Relaxed crystal structures

RbLiSe (P4/nmm), relaxed in r2SCAN+rVV10:
{"group": "P4/nmm", "origin": 2, "cell": {"a": 4.574, "c": 7.447}, "sites": [["Li", "2a", 0.75, 0.25, 0], ["Rb", "2c", 0.25, 0.25, 0.658], ["Se", "2c", 0.25, 0.25, 0.1814]]}

RbYSe2 (R-3m), relaxed in r2SCAN+rVV10:
{"group": "R-3m", "cell": {"a": 4.201, "c": 23.686}, "sites": [["Rb", "3a", 0, 0, 0], ["Y", "3b", 0, 0, 0.5], ["Se", "6c", 0, 0, 0.2326]]}

Rb2BeSe2 (Ibam), relaxed in r2SCAN+rVV10:
{"group": "Ibam", "cell": {"a": 6.998, "b": 13.397, "c": 6.15}, "sites": [["Be", "4a", 0, 0, 0.25], ["Rb", "8j", 0.1671, 0.3536, 0], ["Se", "8j", 0.1672, 0.0933, 0]]}

RbScSe2 (R-3m), relaxed in r2SCAN+rVV10:
{"group": "R-3m", "cell": {"a": 3.996, "c": 23.524}, "sites": [["Rb", "3a", 0, 0, 0], ["Sc", "3b", 0, 0, 0.5], ["Se", "6c", 0, 0, 0.2293]]}

Rb2TiSe3 (Cmcm), relaxed in r2SCAN+rVV10:
{"group": "Cmcm", "cell": {"a": 12.278, "b": 9.053, "c": 6.789}, "sites": [["Rb", "8g", 0.1536, 0.1671, 0.25], ["Ti", "4c", 0, 0.5828, 0.25], ["Se", "4c", 0, 0.8419, 0.25], ["Se", "8e", 0.3608, 0, 0]]}

RbBiSe2 (R-3m), relaxed in r2SCAN+rVV10:
{"group": "R-3m", "cell": {"a": 4.284, "c": 23.89}, "sites": [["Rb", "3a", 0, 0, 0], ["Bi", "3b", 0, 0, 0.5], ["Se", "6c", 0, 0, 0.2352]]}

Rb2ZrSe3 (Cmcm), relaxed in r2SCAN+rVV10:
{"group": "Cmcm", "cell": {"a": 12.545, "b": 9.136, "c": 7.108}, "sites": [["Rb", "8g", 0.1562, 0.1674, 0.25], ["Zr", "4c", 0, 0.5857, 0.25], ["Se", "4c", 0, 0.8562, 0.25], ["Se", "8e", 0.3557, 0, 0]]}

RbAlSe2 (C2/c), relaxed in r2SCAN+rVV10:
{"group": "C2/c", "cell": {"a": 7.602, "b": 11.909, "c": 5.981, "beta": 114.71}, "sites": [["Rb", "4e", 0, 0.3608, 0.25], ["Al", "4e", 0, 0.9957, 0.25], ["Se", "8f", 0.1929, 0.1095, 0.1095]]}
